Relaxed structures: Pm-3m SrTiO3(100) on P63/mmc WS2(0001)

3 cells of SrTiO3(100) on 5 of WS2(0001), with [011] along [1-100]; the film is strained by −0.6% and −4.3% in the plane and +1.8% along its normal. The learned potential PET-MAD placed the film on the substrate, for up to three pairs of terminations. DFT then relaxed up to 6 Å on each side of the interface, with the rest of the substrate held and the rest of the film rigid, and the same atoms of each slab alone.

The interface (45 O, 40 S, 15 Sr, 15 Ti and 20 W atoms), relaxed in r2SCAN+rVV10:
135
Lattice="0 5.4861 0 -7.9185 -2.7431 0 0 0 56" pbc="T T F"
S -6.334 -1.83 6.803
S -7.917 0.913 6.803
S -4.75 0.913 6.803
S -1.582 0.913 6.803
S -3.166 3.656 6.803
W -4.752 -0.916 8.365
W -6.335 1.827 8.365
W -3.168 1.827 8.365
W -0.001 1.827 8.365
W -1.584 4.57 8.365
S -6.335 -1.829 9.927
S -4.751 0.914 9.927
S -1.584 0.914 9.927
S -3.167 3.657 9.927
S 0 3.657 9.927
S -4.751 -0.914 12.98
S -6.335 1.829 12.98
S -3.167 1.829 12.98
S 0 1.829 12.98
S -1.584 4.572 12.98
W -6.335 -1.829 14.542
W -4.751 0.914 14.542
W -1.584 0.914 14.542
W -3.167 3.657 14.542
W 0 3.657 14.542
S -4.751 -0.914 16.104
S -6.335 1.829 16.104
S -3.167 1.829 16.104
S 0 1.829 16.104
S -1.584 4.572 16.104
S -6.335 -1.829 19.19
S -4.751 0.914 19.19
S -1.584 0.914 19.19
S -3.167 3.657 19.19
S 0 3.657 19.19
W -4.751 -0.914 20.752
W -6.335 1.829 20.752
W -3.167 1.829 20.752
W 0 1.829 20.752
W -1.584 4.572 20.752
S -6.335 -1.829 22.313
S -4.751 0.914 22.313
S -1.584 0.914 22.313
S -3.167 3.657 22.313
S 0 3.657 22.313
S -4.758 -0.919 25.386
S -6.343 1.821 25.385
S -3.175 1.821 25.384
S -0.009 1.818 25.383
S -1.592 4.559 25.383
W -6.344 -1.836 26.948
W -4.759 0.911 26.948
W -1.592 0.901 26.948
W -3.175 3.648 26.948
W -0.008 3.645 26.948
S -4.759 -0.921 28.509
S -6.347 1.821 28.514
S -3.169 1.819 28.515
S -0.016 1.817 28.514
S -1.587 4.56 28.512
O -7.269 0.424 31.4
O -1.992 0.436 31.401
O -4.631 3.133 31.397
Sr -7.269 -2.329 31.545
Sr -4.631 0.431 31.543
Sr -1.992 3.151 31.546
Ti -7.27 0.417 33.327
Ti -1.992 0.417 33.327
Ti -4.631 3.16 33.328
O -5.949 -0.954 33.367
O -3.311 -0.955 33.364
O -5.951 1.789 33.385
O -3.31 1.789 33.389
O -0.67 1.789 33.379
O -0.672 4.532 33.373
Sr -7.27 -2.326 35.38
O -7.27 0.415 35.368
Sr -4.631 0.417 35.38
O -1.991 0.412 35.368
O -4.63 3.166 35.367
Sr -1.991 3.159 35.38
O -5.95 -0.955 37.331
O -3.311 -0.955 37.331
Ti -7.27 0.416 37.331
Ti -1.991 0.416 37.331
O -5.95 1.788 37.331
O -3.311 1.788 37.331
O -0.671 1.788 37.331
Ti -4.63 3.159 37.331
O -0.671 4.531 37.331
Sr -7.27 -2.327 39.318
O -7.27 0.416 39.318
Sr -4.63 0.416 39.318
O -1.991 0.416 39.318
O -4.63 3.159 39.318
Sr -1.991 3.159 39.318
O -5.95 -0.955 41.304
O -3.311 -0.955 41.304
Ti -7.27 0.416 41.304
Ti -1.991 0.416 41.304
O -5.95 1.788 41.304
O -3.311 1.788 41.304
O -0.671 1.788 41.304
Ti -4.63 3.159 41.304
O -0.671 4.531 41.304
Sr -7.27 -2.327 43.29
O -7.27 0.416 43.29
Sr -4.63 0.416 43.29
O -1.991 0.416 43.29
O -4.63 3.159 43.29
Sr -1.991 3.159 43.29
Ti -7.274 0.414 45.244
Ti -1.995 0.414 45.244
Ti -4.634 3.157 45.244
O -5.946 -0.954 45.263
O -3.306 -0.957 45.266
O -5.946 1.786 45.266
O -3.306 1.789 45.263
O -0.667 1.786 45.266
O -0.667 4.532 45.263
O -7.266 0.416 47.241
O -1.988 0.416 47.241
O -4.627 3.159 47.241
Sr -7.271 -2.326 47.329
Sr -4.632 0.417 47.329
Sr -1.992 3.16 47.329
Ti -7.276 0.413 49.107
Ti -1.997 0.413 49.107
Ti -4.636 3.156 49.107
O -5.941 -0.951 49.214
O -3.301 -0.954 49.221
O -5.94 1.789 49.221
O -3.301 1.792 49.214
O -0.661 1.789 49.221
O -0.662 4.535 49.214

The strained slab of Pm-3m SrTiO3(100) alone (45 O, 15 Sr and 15 Ti atoms), relaxed in r2SCAN+rVV10:
75
Lattice="0 5.4861 0 -7.9185 -2.7431 0 0 0 32" pbc="T T F"
O -7.27 0.411 7.079
O -1.991 0.411 7.079
O -4.63 3.154 7.079
Sr -7.27 -2.329 7.255
Sr -4.63 0.415 7.255
Sr -1.991 3.158 7.255
Ti -7.27 0.413 9.022
Ti -1.991 0.413 9.022
Ti -4.631 3.156 9.022
O -5.95 -0.96 9.063
O -3.31 -0.96 9.062
O -5.949 1.783 9.062
O -3.311 1.783 9.063
O -0.67 1.783 9.062
O -0.671 4.526 9.063
Sr -7.27 -2.329 11.084
O -7.27 0.412 11.05
Sr -4.631 0.414 11.084
O -1.991 0.412 11.05
O -4.63 3.155 11.05
Sr -1.991 3.157 11.084
O -5.95 -0.959 13.024
O -3.311 -0.959 13.024
Ti -7.27 0.413 13.024
Ti -1.991 0.413 13.024
O -5.95 1.784 13.024
O -3.311 1.784 13.024
O -0.671 1.784 13.024
Ti -4.631 3.156 13.024
O -0.671 4.527 13.024
Sr -7.27 -2.33 15.011
O -7.27 0.413 15.011
Sr -4.631 0.413 15.011
O -1.991 0.413 15.011
O -4.631 3.156 15.011
Sr -1.991 3.156 15.011
O -5.95 -0.959 16.997
O -3.311 -0.959 16.997
Ti -7.27 0.413 16.997
Ti -1.991 0.413 16.997
O -5.95 1.784 16.997
O -3.311 1.784 16.997
O -0.671 1.784 16.997
Ti -4.631 3.156 16.997
O -0.671 4.527 16.997
Sr -7.27 -2.33 18.983
O -7.27 0.413 18.983
Sr -4.631 0.413 18.983
O -1.991 0.413 18.983
O -4.631 3.156 18.983
Sr -1.991 3.156 18.983
Ti -7.274 0.41 20.937
Ti -1.995 0.41 20.937
Ti -4.635 3.153 20.937
O -5.946 -0.958 20.956
O -3.307 -0.961 20.959
O -5.946 1.782 20.959
O -3.307 1.786 20.956
O -0.667 1.782 20.959
O -0.667 4.529 20.956
O -7.267 0.412 22.934
O -1.988 0.412 22.934
O -4.627 3.155 22.934
Sr -7.272 -2.33 23.022
Sr -4.632 0.413 23.022
Sr -1.993 3.156 23.022
Ti -7.276 0.409 24.8
Ti -1.997 0.409 24.8
Ti -4.637 3.152 24.8
O -5.941 -0.955 24.907
O -3.301 -0.958 24.914
O -5.941 1.785 24.914
O -3.301 1.788 24.907
O -0.662 1.785 24.914
O -0.662 4.531 24.907

The strained slab of Pm-3m SrTiO3(100) alone (45 O, 15 Sr and 15 Ti atoms), relaxed in r2SCAN+rVV10:
75
Lattice="0 5.4861 0 -7.9185 -2.7431 0 0 0 32" pbc="T T F"
O -7.161 -1.392 7.093
O -4.519 -1.392 7.095
O -7.158 1.351 7.094
O -4.521 1.352 7.093
O -1.879 1.352 7.094
O -1.882 4.095 7.094
Ti -3.199 -0.009 7.191
Ti -5.838 2.734 7.191
Ti -0.559 2.734 7.191
Sr -5.839 -0.014 8.959
Sr -0.56 -0.014 8.958
Sr -3.199 2.729 8.958
O -3.2 -0.015 9.059
O -5.84 2.728 9.059
O -0.561 2.728 9.059
O -7.161 -1.384 11.045
O -4.522 -1.383 11.045
O -7.162 1.36 11.045
O -4.522 1.359 11.045
O -1.883 1.36 11.045
O -1.882 4.102 11.045
Ti -3.199 -0.016 11.057
Ti -5.838 2.727 11.057
Ti -0.559 2.727 11.057
Sr -5.841 -0.013 13.016
O -3.201 -0.014 13.016
Sr -0.562 -0.014 13.016
O -5.841 2.73 13.016
Sr -3.201 2.73 13.016
O -0.562 2.73 13.016
O -7.16 -1.385 15.002
O -4.521 -1.385 15.002
Ti -3.201 -0.014 15.002
O -7.16 1.358 15.002
O -4.521 1.358 15.002
O -1.881 1.358 15.002
Ti -5.841 2.73 15.002
Ti -0.562 2.73 15.002
O -1.881 4.101 15.002
Sr -5.841 -0.013 16.989
O -3.201 -0.014 16.989
Sr -0.562 -0.014 16.989
O -5.841 2.73 16.989
Sr -3.201 2.73 16.989
O -0.562 2.73 16.989
O -7.16 -1.385 18.975
O -4.521 -1.385 18.975
Ti -3.201 -0.014 18.975
O -7.16 1.358 18.975
O -4.521 1.358 18.975
O -1.881 1.358 18.975
Ti -5.841 2.73 18.975
Ti -0.562 2.73 18.975
O -1.881 4.101 18.975
Sr -5.838 -0.01 20.911
O -3.201 -0.016 20.942
Sr -0.559 -0.01 20.911
O -5.84 2.728 20.942
Sr -3.199 2.733 20.911
O -0.561 2.727 20.942
O -7.162 -1.388 22.935
O -4.52 -1.388 22.936
O -7.16 1.355 22.936
O -4.522 1.355 22.935
O -1.881 1.355 22.936
O -1.883 4.098 22.935
Ti -3.198 -0.011 22.976
Ti -5.838 2.733 22.976
Ti -0.559 2.733 22.976
Sr -5.838 -0.008 24.742
Sr -0.559 -0.008 24.742
Sr -3.198 2.735 24.742
O -3.201 -0.018 24.915
O -5.84 2.725 24.915
O -0.561 2.725 24.915
